Relaxed structures from a DFT study of N on O's site in amorphous In-Ga-Zn oxide (In:Ga:Zn = 5:1:6)

They can include metastable forms and reference structures, such as a clean host or a free molecule. Learned potentials proposed many of the starting structures, and made any amorphous part.

A periodic cell (Ga6In30NO89Zn36, charge +1), relaxed in r2SCAN:
162
Lattice="12.7451 0 0 0 12.7451 0 0 0 12.7451" pbc="T T T"
Zn 5.238 12.689 0.024
O 6.819 4.514 0.163
Ga 2.97 5.122 0.159
O 8.985 12.562 0.223
O 10.514 6.306 0.317
O 1.197 11.506 0.257
O 3.821 3.491 0.448
O 4.127 6.48 0.541
O 9.343 8.957 0.618
O 4.764 10.974 0.613
O 1.308 1.714 0.821
Zn 11.301 9.237 0.771
Zn 8.647 4.055 0.858
O 1.381 5.68 0.982
Zn 12.518 2.868 1.115
Zn 12.505 12.538 1.143
Zn 2.928 11.477 1.2
Zn 8.968 10.898 1.309
O 11.01 11.121 1.27
In 5.804 3.101 1.395
O 2.529 9.417 1.531
In 9.119 7.049 1.692
O 7.071 7.121 1.762
Zn 3.26 7.58 1.825
In 9.437 1.289 1.882
In 5.704 9.516 1.981
O 11.55 1.265 2.063
O 7.715 2.557 2.103
In 2.67 2.273 2.194
O 9.077 5.001 2.445
O 4.66 1.939 2.639
O 12.125 8.823 2.558
O 7.67 10.058 2.551
O 12.275 3.89 2.825
O 2.925 12.58 2.833
O 2.879 4.264 2.938
O 4.763 7.997 3.139
O 0.411 11.431 3.128
In 1.092 5.372 3.18
In 1.266 9.423 3.187
O 9.113 12.315 3.173
O 5.906 4.58 3.352
Zn 6.202 6.606 3.446
O 1.994 7.31 3.356
In 11.058 11.352 3.416
Zn 10.643 4.887 3.583
O 5.279 10.916 3.599
In 4.787 0.219 3.724
O 9.638 7.523 3.651
O 9.724 2.385 3.903
In 7.895 3.657 3.915
Zn 7.314 11.477 3.892
O 1.361 1.782 3.962
Ga 11.359 8.072 4.025
Ga 1.48 12.648 3.976
In 11.892 2.128 4.062
O 11.992 6.237 4.09
Zn 8.429 9.061 4.109
Ga 4.213 4.396 4.199
O 6.737 0.505 4.476
O 10.302 9.833 4.628
O 11.313 0.16 4.841
Zn 9.336 0.733 4.827
O 7.237 7.521 4.894
In 3.442 7.774 4.872
O 2.413 9.723 4.924
O 9.233 4.828 5.176
Zn 4.281 10.507 5.242
O 4.282 5.907 5.327
O 1.522 4.913 5.384
Zn 8.904 6.678 5.434
O 3.863 3.112 5.51
O 12.369 8.395 5.632
O 7.536 10.284 5.607
O 1.358 12.3 5.754
O 4.305 12.445 5.833
In 1.748 2.851 5.905
O 7.088 3.048 5.894
In 0.116 6.333 6.048
O 12.434 2.554 6.083
Zn 6.561 8.59 6.312
O 4.647 8.916 6.319
In 6.29 0.756 6.444
Zn 12.269 12.526 6.446
O 8.735 0.302 6.56
O 1.952 7.405 6.552
Zn 5.442 3.605 6.671
In 10.749 9.444 6.663
Zn 8.559 3.986 6.787
O 9.804 7.614 6.871
In 1.296 9.449 6.857
Ga 2.777 12.424 6.922
Ga 8.198 11.29 6.968
In 3.017 5.64 7.073
O 12.347 10.639 7.278
O 11.811 5.366 7.497
O 2.253 1.357 7.585
Zn 11.627 3.421 7.597
O 2.756 10.76 7.74
O 5.233 1.875 7.788
O 9.691 2.95 7.96
O 9.528 10.568 7.965
O 4.596 4.609 8.064
N 6.785 12.039 8.066
O 11.709 0.376 8.199
O 1.921 4.143 8.162
O 8.279 5.481 8.263
O 6.522 8.494 8.339
Zn 4.319 8.76 8.252
In 9.669 0.885 8.387
In 10.355 6.387 8.499
In 3.457 2.734 8.727
O 3.481 7.098 8.841
Zn 0.681 1.254 8.927
O 7.494 0.252 9.006
O 0.877 9.008 9.142
Zn 12.251 11.418 9.135
Zn 6.292 1.791 9.375
O 12.262 2.837 9.407
In 7.149 6.815 9.391
In 6.438 10.43 9.385
Zn 8.94 3.97 9.527
Zn 2.342 10.526 9.703
Zn 4.176 5.478 9.781
Zn 9.558 9.843 9.791
O 4.503 10.022 9.843
O 1.223 12.175 9.825
O 10.377 8.015 9.877
In 0.945 4.208 10.168
O 10.249 5.108 10.244
In 1.925 7.456 10.189
O 4.856 2.795 10.335
O 7.626 2.868 10.314
O 2.044 2.274 10.401
O 0.258 6.238 10.446
Zn 12.09 8.847 10.424
O 9.805 0.966 10.457
O 5.814 5.811 10.642
O 11.163 10.692 10.574
O 7.95 10.32 10.722
O 2.697 5.265 11.034
Zn 6.222 3.938 11.147
In 11.159 2.511 11.22
Zn 9.775 6.666 11.332
O 7.916 7.203 11.319
O 2.578 9.139 11.306
In 1.429 0.462 11.699
In 8.159 1.333 11.743
Zn 3.638 2.239 11.728
Zn 10.601 12.168 11.735
Zn 4.404 9.603 11.813
O 12.068 0.72 11.969
O 12.463 3.899 12.146
Zn 7.839 9.027 12.128
O 3.477 0.379 12.172
O 12.56 8.379 12.299
In 12.479 6.076 12.502
O 6.264 1.468 12.585
O 9.593 2.631 12.736
In 6.149 6.592 12.695
O 5.927 8.749 12.65
Zn 1.3 9.575 12.712

A periodic cell (Ga6In30NO89Zn36, charge +1), relaxed in HSE06:
162
Lattice="12.7451 0 0 0 12.7451 0 0 0 12.7451" pbc="T T T"
Zn 5.217 12.723 0.018
O 6.808 4.512 0.157
Ga 2.977 5.127 0.151
O 9.003 12.588 0.226
O 10.538 6.346 0.317
O 1.199 11.514 0.266
O 3.831 3.502 0.446
O 4.132 6.481 0.54
O 9.335 8.966 0.634
O 4.761 10.992 0.613
O 1.327 1.725 0.817
Zn 11.294 9.23 0.798
Zn 8.629 4.058 0.859
O 1.389 5.678 0.98
Zn 12.53 2.864 1.12
Zn 12.475 12.52 1.139
Zn 2.922 11.47 1.224
Zn 8.969 10.915 1.312
O 10.994 11.114 1.332
In 5.806 3.116 1.406
O 2.526 9.418 1.536
O 7.094 7.097 1.737
In 9.132 7.052 1.689
Zn 3.279 7.589 1.829
In 9.438 1.304 1.901
In 5.698 9.555 1.98
O 11.544 1.268 2.063
O 7.715 2.575 2.121
In 2.671 2.274 2.193
O 9.098 5.012 2.429
O 4.657 1.872 2.556
O 12.157 8.784 2.552
O 7.654 10.091 2.556
O 12.297 3.889 2.831
O 2.868 4.242 2.944
O 2.916 12.552 2.872
O 4.772 8.034 3.14
O 0.391 11.412 3.142
In 1.104 5.374 3.174
In 1.265 9.417 3.18
O 9.079 12.358 3.21
O 5.876 4.595 3.304
Zn 6.206 6.63 3.421
O 2.015 7.298 3.352
In 11.037 11.383 3.445
Zn 10.668 4.888 3.579
O 9.658 7.548 3.631
O 5.277 10.943 3.6
In 4.774 0.227 3.724
O 9.732 2.405 3.897
In 7.918 3.719 3.902
Zn 7.311 11.505 3.924
O 1.358 1.769 3.952
Ga 11.38 8.067 4.017
Ga 1.45 12.639 3.977
In 11.893 2.138 4.057
O 12.024 6.24 4.082
Zn 8.436 9.079 4.094
Ga 4.211 4.406 4.191
O 6.657 0.491 4.622
O 10.314 9.843 4.633
O 11.32 0.188 4.828
Zn 9.327 0.786 4.86
O 7.257 7.537 4.878
In 3.43 7.755 4.875
O 2.383 9.691 4.924
O 9.316 4.862 5.148
Zn 4.228 10.47 5.191
O 4.264 5.902 5.325
O 1.531 4.909 5.39
Zn 8.929 6.697 5.411
O 3.854 3.093 5.472
O 12.371 8.379 5.632
O 7.535 10.312 5.626
O 7.115 3.261 5.821
O 1.304 12.296 5.751
O 4.194 12.387 5.834
In 1.751 2.844 5.871
In 0.118 6.321 6.04
O 12.446 2.59 6.063
Zn 6.559 8.604 6.289
O 4.641 8.909 6.304
In 6.044 0.481 6.545
Zn 12.221 12.507 6.45
O 8.887 0.243 6.6
Zn 5.449 3.56 6.628
O 1.947 7.388 6.556
In 10.755 9.414 6.655
Zn 8.589 4.047 6.761
O 9.843 7.586 6.865
In 1.274 9.415 6.867
Ga 2.678 12.394 6.943
Ga 8.264 11.293 6.974
In 3.006 5.618 7.067
O 12.334 10.616 7.279
O 11.841 5.394 7.517
O 2.245 1.356 7.577
Zn 11.654 3.448 7.597
O 2.707 10.738 7.747
O 5.234 1.861 7.772
O 9.704 2.985 7.939
O 4.574 4.568 8.034
O 9.51 10.453 7.965
N 6.857 12.007 8.114
O 11.717 0.382 8.209
O 1.921 4.149 8.183
Zn 4.337 8.728 8.246
O 8.292 5.514 8.274
O 6.523 8.468 8.334
In 9.694 0.944 8.393
In 10.366 6.386 8.507
In 3.445 2.732 8.715
O 3.474 7.08 8.834
Zn 0.679 1.268 8.945
O 7.493 0.25 8.999
O 0.87 8.986 9.147
Zn 12.252 11.42 9.131
Zn 6.299 1.803 9.363
O 12.257 2.855 9.424
In 7.152 6.81 9.402
In 6.468 10.379 9.383
Zn 8.932 3.98 9.505
Zn 2.32 10.512 9.705
Zn 4.181 5.456 9.757
Zn 9.569 9.817 9.806
O 4.535 10.01 9.825
O 1.221 12.175 9.839
O 10.391 7.994 9.887
In 0.951 4.211 10.178
O 10.242 5.106 10.241
In 1.935 7.454 10.178
O 4.846 2.792 10.311
O 7.626 2.871 10.308
O 2.034 2.274 10.389
Zn 12.088 8.842 10.441
O 9.803 1.01 10.455
O 0.292 6.238 10.482
O 5.812 5.809 10.63
O 11.159 10.701 10.57
O 7.952 10.286 10.73
O 2.711 5.248 11.031
Zn 6.213 3.929 11.145
In 11.172 2.526 11.235
Zn 9.775 6.653 11.333
O 7.908 7.189 11.321
O 2.588 9.135 11.289
In 1.43 0.457 11.71
Zn 3.623 2.262 11.716
Zn 10.59 12.202 11.693
In 8.174 1.366 11.762
Zn 4.415 9.616 11.803
O 12.072 0.728 11.968
O 3.474 0.395 12.134
Zn 7.83 9.004 12.147
O 12.462 3.908 12.154
O 12.565 8.399 12.311
In 12.492 6.084 12.515
O 6.286 1.479 12.583
O 9.601 2.645 12.744
In 6.143 6.588 12.693
O 5.917 8.748 12.674
Zn 1.318 9.578 12.704

A periodic cell (Ga6In30NO89Zn36, net moment 1 μB), relaxed in r2SCAN:
162
Lattice="12.7451 0 0 0 12.7451 0 0 0 12.7451" pbc="T T T"
O 6.208 1.582 0.017
O 6.8 4.504 0.17
Ga 2.963 5.142 0.182
O 9.003 12.528 0.173
O 10.547 6.287 0.292
O 1.155 11.531 0.266
O 3.764 3.499 0.523
O 4.799 11.01 0.503
O 4.136 6.484 0.556
O 9.377 8.929 0.595
O 1.283 1.759 0.807
Zn 8.608 4.005 0.846
Zn 11.328 9.227 0.779
O 1.376 5.681 1.011
Zn 12.495 2.895 1.113
Zn 2.99 11.627 1.063
Zn 12.407 12.529 1.085
Zn 8.979 10.865 1.246
O 11.001 11.09 1.328
In 5.789 3.095 1.439
O 2.584 9.464 1.516
In 9.143 7.015 1.651
O 7.106 7.08 1.741
In 9.392 1.266 1.839
Zn 3.293 7.62 1.827
In 5.678 9.596 1.92
O 11.504 1.26 2.055
O 7.722 2.559 2.149
In 2.656 2.308 2.197
O 9.114 4.97 2.41
O 12.227 8.731 2.49
O 7.667 10.061 2.489
O 12.278 3.885 2.837
O 2.963 12.667 2.76
O 4.63 2.131 2.867
O 2.863 4.28 3.005
O 4.807 8.054 3.119
In 1.103 5.401 3.205
In 1.312 9.453 3.168
O 0.409 11.435 3.162
O 9.093 12.337 3.181
O 5.935 4.615 3.376
Zn 6.217 6.632 3.421
O 2.043 7.332 3.363
In 11.044 11.416 3.435
Zn 10.662 4.893 3.568
O 9.679 7.512 3.604
O 5.296 10.983 3.571
In 4.837 0.284 3.692
O 1.329 1.794 3.938
In 7.91 3.682 3.918
Zn 7.325 11.466 3.863
Ga 1.524 12.668 3.913
O 9.703 2.376 3.955
Ga 11.405 8.081 3.97
Zn 8.45 9.037 4.02
In 11.847 2.12 4.071
O 12.01 6.233 4.1
Ga 4.248 4.366 4.22
O 6.806 0.51 4.512
O 10.37 9.803 4.558
O 11.231 0.174 4.91
Zn 9.208 0.745 4.862
O 7.267 7.51 4.866
In 3.499 7.799 4.872
O 2.464 9.753 4.909
O 9.248 4.847 5.163
Zn 4.33 10.548 5.247
O 4.297 5.914 5.328
O 1.523 4.932 5.426
Zn 8.94 6.703 5.403
O 7.646 10.226 5.493
O 3.867 3.152 5.597
O 12.429 8.414 5.575
O 1.413 12.351 5.7
O 4.313 12.511 5.779
In 1.75 2.856 5.864
O 7.085 3.052 5.915
O 12.44 2.575 6.075
In 0.134 6.377 6.059
Zn 6.611 8.57 6.307
O 4.692 8.952 6.308
Zn 12.343 12.474 6.391
In 6.283 0.781 6.469
O 1.987 7.426 6.556
In 10.798 9.427 6.601
O 8.689 0.305 6.697
Zn 5.476 3.604 6.75
Zn 8.561 4.014 6.771
O 9.882 7.584 6.843
In 1.376 9.464 6.846
Ga 8.184 11.206 6.931
Ga 2.807 12.479 6.892
In 3.036 5.652 7.073
O 12.397 10.621 7.227
O 11.87 5.405 7.534
O 2.267 1.401 7.571
Zn 11.691 3.48 7.59
O 2.77 10.837 7.723
N 6.579 11.77 7.749
O 5.254 1.846 7.885
O 9.741 2.993 7.907
O 9.565 10.542 7.889
O 4.593 4.617 8.088
O 11.876 0.336 8.17
O 1.91 4.205 8.224
In 9.927 0.955 8.273
O 8.276 5.468 8.262
O 6.553 8.447 8.294
Zn 4.527 8.734 8.3
In 10.331 6.326 8.493
In 3.43 2.783 8.733
O 3.528 7.11 8.853
Zn 0.732 1.266 8.951
O 0.889 9.035 9.124
Zn 12.368 11.335 9.109
O 12.227 2.825 9.405
In 7.133 6.83 9.393
Zn 8.815 3.891 9.493
Zn 5.992 1.55 9.613
In 6.399 10.871 9.64
Zn 9.581 9.748 9.684
Zn 2.449 10.546 9.693
Zn 4.167 5.47 9.823
O 4.536 10.043 9.842
O 1.274 12.157 9.849
O 10.4 7.929 9.871
O 7.507 2.744 10.206
In 0.906 4.216 10.193
O 10.198 4.957 10.233
In 1.938 7.474 10.153
O 9.699 0.905 10.319
O 1.99 2.264 10.402
O 4.723 2.886 10.408
O 0.254 6.265 10.446
Zn 12.094 8.809 10.417
O 11.169 10.662 10.49
O 5.828 5.781 10.645
O 8.021 10.194 10.649
O 6.409 12.73 10.642
O 2.671 5.274 11.065
In 11.053 2.569 11.191
Zn 6.242 3.888 11.154
Zn 9.779 6.543 11.309
O 7.945 7.133 11.324
O 2.597 9.131 11.297
Zn 10.543 12.182 11.561
In 1.361 0.483 11.702
In 7.999 1.194 11.678
Zn 3.555 2.26 11.799
Zn 4.425 9.579 11.804
O 11.984 0.743 11.92
O 12.419 3.917 12.137
Zn 7.875 8.971 12.093
O 3.408 0.39 12.248
O 12.595 8.401 12.288
Zn 5.293 12.679 12.349
In 12.515 6.116 12.512
O 5.957 8.727 12.632
O 9.484 2.573 12.657
In 6.159 6.57 12.69
Zn 1.34 9.603 12.713

A periodic cell (Ga6In30NO89Zn36, net moment 1 μB), relaxed in HSE06:
162
Lattice="12.7451 0 0 0 12.7451 0 0 0 12.7451" pbc="T T T"
O 6.232 1.582 0.026
O 6.779 4.495 0.182
Ga 2.964 5.135 0.192
O 9.01 12.541 0.172
O 10.571 6.34 0.282
O 1.161 11.54 0.271
O 3.771 3.498 0.541
O 4.799 11.013 0.501
O 4.133 6.477 0.562
O 9.363 8.932 0.596
O 1.304 1.778 0.805
Zn 8.589 3.994 0.849
Zn 11.317 9.21 0.796
O 1.371 5.67 1.017
Zn 12.51 2.899 1.123
Zn 2.994 11.643 1.069
Zn 12.388 12.52 1.078
Zn 8.982 10.869 1.247
In 5.793 3.077 1.445
O 10.998 11.082 1.355
O 2.577 9.457 1.519
In 9.15 7.008 1.646
O 7.125 7.047 1.72
In 9.398 1.265 1.848
Zn 3.302 7.621 1.836
In 5.668 9.617 1.923
O 11.502 1.263 2.056
In 2.662 2.31 2.205
O 7.729 2.559 2.163
O 9.132 4.971 2.392
O 12.244 8.723 2.497
O 7.652 10.074 2.484
O 4.629 2.103 2.846
O 2.962 12.661 2.778
O 12.291 3.88 2.852
O 2.852 4.27 3.022
O 4.811 8.067 3.118
In 1.105 5.401 3.21
In 1.317 9.449 3.164
O 0.406 11.421 3.18
O 9.096 12.348 3.192
O 5.93 4.613 3.393
Zn 6.228 6.639 3.403
O 2.05 7.323 3.371
In 11.044 11.417 3.445
Zn 10.665 4.883 3.564
O 9.691 7.522 3.584
O 5.287 10.995 3.566
In 4.825 0.284 3.711
O 1.327 1.79 3.934
In 7.91 3.682 3.92
Zn 7.318 11.472 3.867
Ga 1.515 12.665 3.91
O 9.714 2.382 3.958
Ga 11.415 8.074 3.967
Zn 8.45 9.043 4.009
In 11.851 2.119 4.07
O 12.018 6.227 4.101
Ga 4.241 4.383 4.227
O 6.781 0.504 4.534
O 10.381 9.805 4.557
O 7.279 7.515 4.847
O 11.247 0.178 4.9
Zn 9.228 0.752 4.871
In 3.493 7.794 4.876
O 2.451 9.736 4.908
O 9.234 4.847 5.147
Zn 4.318 10.541 5.236
O 4.272 5.917 5.34
O 1.522 4.931 5.443
Zn 8.95 6.706 5.385
O 7.647 10.233 5.49
O 3.856 3.152 5.585
O 12.425 8.399 5.575
O 1.418 12.367 5.697
In 1.75 2.854 5.843
O 4.309 12.503 5.79
O 7.083 3.06 5.91
O 12.45 2.595 6.064
In 0.133 6.375 6.056
Zn 6.604 8.556 6.291
O 4.686 8.948 6.297
Zn 12.348 12.462 6.386
In 6.268 0.764 6.479
O 1.977 7.423 6.567
In 10.803 9.412 6.587
O 8.718 0.299 6.71
Zn 5.461 3.59 6.744
Zn 8.56 4.014 6.761
O 9.895 7.576 6.829
In 1.374 9.458 6.843
Ga 8.204 11.208 6.915
Ga 2.8 12.485 6.892
In 3.017 5.645 7.08
O 12.396 10.607 7.21
O 11.863 5.425 7.527
O 2.273 1.41 7.568
Zn 11.708 3.498 7.594
O 2.748 10.843 7.717
N 6.61 11.775 7.757
O 5.258 1.839 7.885
O 9.749 2.998 7.897
O 9.563 10.506 7.863
O 4.569 4.607 8.083
O 11.877 0.339 8.16
In 9.945 0.978 8.273
O 1.91 4.215 8.255
O 8.273 5.468 8.256
O 6.544 8.372 8.269
Zn 4.552 8.708 8.306
In 10.32 6.332 8.482
In 3.422 2.786 8.735
O 3.507 7.107 8.864
Zn 0.732 1.27 8.957
O 0.875 9.045 9.126
Zn 12.374 11.333 9.095
O 12.224 2.834 9.422
In 7.128 6.799 9.398
Zn 8.826 3.894 9.482
Zn 6.001 1.576 9.621
Zn 9.568 9.748 9.668
Zn 2.448 10.554 9.684
In 6.398 10.911 9.653
Zn 4.149 5.469 9.826
O 4.562 10.047 9.834
O 10.4 7.933 9.852
O 1.268 12.162 9.86
In 1.924 7.499 10.137
O 7.514 2.76 10.224
In 0.912 4.212 10.211
O 10.19 4.988 10.213
O 9.702 0.929 10.311
O 1.98 2.257 10.403
O 4.708 2.879 10.404
Zn 12.075 8.825 10.429
O 0.291 6.265 10.475
O 11.152 10.675 10.467
O 6.421 0.003 10.648
O 5.814 5.777 10.648
O 7.995 10.165 10.627
O 2.675 5.229 11.085
In 11.072 2.553 11.21
Zn 6.225 3.884 11.164
Zn 9.784 6.559 11.3
O 7.933 7.115 11.315
O 2.602 9.139 11.278
Zn 10.537 12.196 11.538
In 1.368 0.478 11.709
In 8.009 1.21 11.686
Zn 3.529 2.28 11.803
Zn 4.433 9.579 11.798
O 11.994 0.736 11.92
O 12.409 3.919 12.14
Zn 7.859 8.95 12.085
O 3.408 0.401 12.246
O 12.598 8.42 12.289
Zn 5.291 12.696 12.351
In 12.527 6.121 12.517
O 9.493 2.572 12.659
In 6.149 6.561 12.693
O 5.945 8.715 12.654
Zn 1.354 9.61 12.706

A periodic cell (Ga6In30NO89Zn36, charge -1), relaxed in r2SCAN:
162
Lattice="12.7451 0 0 0 12.7451 0 0 0 12.7451" pbc="T T T"
O 6.792 4.49 0.211
Ga 2.964 5.129 0.221
O 1.181 11.524 0.242
O 8.998 12.518 0.163
O 10.569 6.272 0.299
O 4.794 10.998 0.412
O 3.764 3.482 0.548
O 9.411 8.892 0.506
O 4.14 6.47 0.584
O 1.282 1.741 0.822
Zn 11.347 9.218 0.764
Zn 8.604 3.997 0.857
O 1.368 5.669 1.028
Zn 12.516 2.9 1.135
Zn 3.017 11.594 1.075
Zn 12.453 12.519 1.111
Zn 8.995 10.832 1.209
O 11.01 11.083 1.29
In 5.777 3.068 1.482
O 2.581 9.473 1.514
In 9.155 7.022 1.642
O 7.122 7.047 1.737
In 9.385 1.255 1.838
Zn 3.322 7.639 1.843
In 5.728 9.618 1.876
O 11.497 1.247 2.055
In 2.677 2.263 2.216
O 7.722 2.554 2.151
O 9.129 4.964 2.411
O 7.76 9.957 2.437
O 12.223 8.701 2.477
O 2.945 12.64 2.759
O 4.64 2.048 2.885
O 12.28 3.876 2.854
O 2.858 4.258 3.013
O 4.84 8.09 3.099
O 0.371 11.459 3.104
O 9.07 12.314 3.14
In 1.122 5.424 3.216
In 1.292 9.449 3.155
O 5.92 4.606 3.382
Zn 6.2 6.634 3.409
O 2.08 7.342 3.365
O 5.457 11.052 3.364
In 11.014 11.427 3.414
Zn 10.683 4.912 3.564
O 9.699 7.476 3.607
In 4.835 0.189 3.74
Zn 7.336 11.413 3.822
O 1.318 1.78 3.936
In 7.919 3.689 3.918
Ga 1.507 12.645 3.897
O 9.668 2.341 3.957
Ga 11.414 8.08 3.984
Zn 8.462 8.987 4.006
In 11.806 2.102 4.077
O 12.038 6.237 4.106
Ga 4.227 4.452 4.234
O 10.405 9.793 4.531
O 6.853 0.477 4.579
Zn 9.077 0.722 4.849
O 11.16 0.167 4.913
O 7.27 7.437 4.86
In 3.545 7.999 4.864
O 2.313 9.748 4.926
O 9.288 4.824 5.165
O 4.279 6.034 5.278
O 1.534 4.955 5.426
Zn 8.953 6.673 5.414
O 7.706 10.136 5.46
O 3.847 3.255 5.626
O 12.356 8.383 5.639
O 1.318 12.363 5.684
In 1.728 2.89 5.814
O 4.28 12.627 5.811
O 7.101 3.062 5.913
O 12.42 2.602 6.055
In 0.15 6.382 6.085
Zn 6.64 8.492 6.305
O 4.71 8.904 6.439
Zn 12.258 12.46 6.39
In 6.32 0.776 6.534
O 1.973 7.443 6.607
In 10.729 9.448 6.597
Zn 4.779 10.809 6.629
O 8.634 0.271 6.729
Zn 5.495 3.616 6.741
Zn 8.597 3.977 6.767
In 1.352 9.486 6.817
Ga 2.718 12.584 6.82
O 9.807 7.605 6.873
Ga 8.052 11.167 6.93
In 3.074 5.694 7.042
O 12.361 10.619 7.238
O 2.206 1.477 7.536
O 11.836 5.392 7.516
Zn 11.668 3.464 7.59
O 2.865 10.923 7.644
N 6.345 11.591 7.576
O 5.244 1.883 7.897
O 9.742 2.935 7.919
O 9.496 10.574 7.884
O 4.629 4.659 8.067
O 11.868 0.341 8.182
O 8.304 5.404 8.246
In 9.89 0.885 8.28
O 1.936 4.275 8.252
O 6.613 8.304 8.286
Zn 4.644 8.546 8.437
In 10.326 6.339 8.492
In 3.424 2.817 8.697
O 3.525 7.047 8.912
Zn 0.716 1.284 8.951
O 0.93 9.091 9.121
Zn 12.387 11.338 9.115
O 12.225 2.842 9.41
In 7.155 6.712 9.409
Zn 8.858 3.862 9.501
Zn 5.979 1.601 9.623
Zn 2.505 10.547 9.646
In 6.409 10.967 9.563
Zn 9.563 9.761 9.669
O 4.567 10.024 9.805
O 1.311 12.151 9.814
Zn 4.15 5.394 9.858
O 10.414 7.951 9.867
O 7.515 2.757 10.221
In 0.911 4.222 10.193
O 10.206 4.981 10.231
In 1.927 7.483 10.15
O 9.704 0.895 10.331
O 1.991 2.258 10.376
O 4.701 2.946 10.399
O 0.253 6.273 10.438
Zn 12.101 8.838 10.41
O 11.164 10.669 10.478
O 6.402 0.026 10.627
O 7.985 10.208 10.613
O 5.812 5.749 10.677
O 2.654 5.245 11.111
In 11.071 2.547 11.203
Zn 6.248 3.86 11.212
Zn 9.809 6.567 11.318
O 7.957 7.095 11.322
O 2.627 9.116 11.286
Zn 10.555 12.17 11.588
In 1.381 0.47 11.689
In 8.002 1.191 11.675
Zn 3.545 2.287 11.787
Zn 4.462 9.575 11.76
O 12.007 0.728 11.905
Zn 7.874 8.957 12.035
O 12.428 3.907 12.142
O 3.416 0.422 12.236
O 12.621 8.401 12.268
Zn 5.293 12.695 12.346
In 12.531 6.111 12.51
O 5.974 8.704 12.614
O 6.205 1.61 12.74
O 9.488 2.568 12.659
In 6.16 6.554 12.701
Zn 1.372 9.598 12.694

A periodic cell (Ga6In30NO89Zn36, charge -1), relaxed in HSE06:
162
Lattice="12.7451 0 0 0 12.7451 0 0 0 12.7451" pbc="T T T"
O 6.231 1.597 0.006
O 6.771 4.478 0.217
Ga 2.967 5.115 0.235
O 9.01 12.528 0.159
O 10.596 6.325 0.288
O 1.187 11.534 0.25
O 4.79 10.996 0.403
O 9.398 8.895 0.507
O 3.777 3.476 0.57
O 4.135 6.462 0.587
O 1.306 1.764 0.821
Zn 11.337 9.199 0.784
Zn 8.586 3.984 0.857
O 1.365 5.656 1.034
Zn 12.531 2.903 1.149
Zn 3.023 11.608 1.083
Zn 12.436 12.506 1.108
Zn 9.002 10.836 1.212
O 11.008 11.073 1.323
In 5.783 3.044 1.482
O 2.574 9.469 1.52
In 9.162 7.015 1.634
O 7.14 7.018 1.716
In 9.392 1.256 1.844
Zn 3.328 7.639 1.849
In 5.721 9.639 1.872
O 11.496 1.247 2.061
In 2.684 2.268 2.227
O 7.729 2.555 2.163
O 9.145 4.965 2.39
O 7.747 9.966 2.43
O 12.241 8.693 2.485
O 2.948 12.644 2.776
O 4.643 2.035 2.876
O 12.29 3.87 2.872
O 2.848 4.253 3.028
O 4.846 8.106 3.097
O 0.369 11.449 3.122
O 9.072 12.326 3.145
In 1.124 5.425 3.223
In 1.297 9.445 3.155
O 5.462 11.09 3.328
O 5.918 4.613 3.396
Zn 6.213 6.643 3.392
O 2.089 7.332 3.37
In 11.012 11.434 3.428
Zn 10.688 4.903 3.558
O 9.708 7.489 3.587
In 4.831 0.199 3.758
Zn 7.331 11.423 3.816
O 1.317 1.781 3.936
In 7.919 3.695 3.916
Ga 1.5 12.649 3.892
O 9.674 2.346 3.958
Ga 11.421 8.076 3.98
Zn 8.459 8.996 3.995
In 11.804 2.101 4.082
O 12.046 6.234 4.105
Ga 4.223 4.464 4.237
O 10.414 9.795 4.528
O 6.843 0.477 4.606
O 7.279 7.446 4.846
O 11.165 0.172 4.911
Zn 9.072 0.733 4.856
In 3.547 7.992 4.863
O 2.299 9.715 4.929
O 9.281 4.828 5.146
O 4.251 6.036 5.291
O 1.527 4.954 5.442
Zn 8.961 6.68 5.394
O 7.701 10.149 5.45
O 3.834 3.256 5.614
O 12.353 8.373 5.633
O 1.329 12.374 5.678
In 1.727 2.889 5.8
O 4.284 12.62 5.819
O 7.1 3.086 5.901
O 12.429 2.614 6.051
In 0.144 6.381 6.082
Zn 6.634 8.485 6.296
O 4.705 8.9 6.434
Zn 12.268 12.456 6.383
In 6.312 0.748 6.551
O 1.951 7.433 6.637
In 10.734 9.438 6.581
Zn 5.479 3.599 6.733
Zn 4.775 10.803 6.652
O 8.646 0.27 6.751
Zn 8.595 3.985 6.755
In 1.346 9.477 6.811
Ga 2.719 12.588 6.816
O 9.821 7.599 6.858
Ga 8.06 11.167 6.922
In 3.051 5.682 7.048
O 12.362 10.609 7.215
O 2.217 1.482 7.532
O 11.828 5.412 7.511
Zn 11.685 3.483 7.597
O 2.854 10.926 7.636
N 6.359 11.58 7.584
O 5.256 1.877 7.894
O 9.75 2.946 7.908
O 9.493 10.539 7.855
O 4.601 4.646 8.065
O 11.866 0.343 8.172
O 8.299 5.408 8.242
In 9.907 0.914 8.277
O 1.935 4.273 8.279
O 6.603 8.24 8.271
Zn 4.656 8.527 8.439
In 10.313 6.345 8.48
In 3.421 2.815 8.701
O 3.506 7.048 8.928
Zn 0.719 1.286 8.955
O 0.908 9.111 9.118
Zn 12.393 11.336 9.096
O 12.224 2.849 9.429
In 7.151 6.686 9.417
Zn 8.868 3.866 9.49
Zn 5.992 1.615 9.628
Zn 9.549 9.761 9.65
Zn 2.506 10.561 9.639
In 6.408 10.985 9.567
O 10.414 7.954 9.848
O 4.582 10.026 9.797
O 1.305 12.155 9.824
Zn 4.13 5.398 9.863
In 1.906 7.522 10.12
O 7.524 2.769 10.236
In 0.922 4.212 10.214
O 10.197 5.012 10.21
O 9.71 0.921 10.321
O 1.982 2.244 10.377
O 4.692 2.922 10.395
Zn 12.075 8.86 10.429
O 0.302 6.269 10.469
O 11.146 10.684 10.451
O 6.42 0.032 10.626
O 7.96 10.176 10.591
O 5.801 5.744 10.679
O 2.667 5.166 11.135
In 11.091 2.529 11.223
Zn 6.23 3.854 11.215
Zn 9.814 6.583 11.309
O 7.947 7.076 11.317
O 2.625 9.125 11.267
Zn 10.55 12.185 11.562
In 1.389 0.465 11.698
In 8.014 1.202 11.681
Zn 3.519 2.306 11.794
Zn 4.464 9.575 11.754
O 12.018 0.72 11.91
Zn 7.858 8.936 12.03
O 12.418 3.909 12.146
O 3.416 0.431 12.234
O 12.623 8.42 12.27
Zn 5.29 12.704 12.336
In 12.546 6.113 12.515
O 5.961 8.691 12.631
O 9.499 2.564 12.661
In 6.149 6.542 12.705
Zn 1.384 9.606 12.691
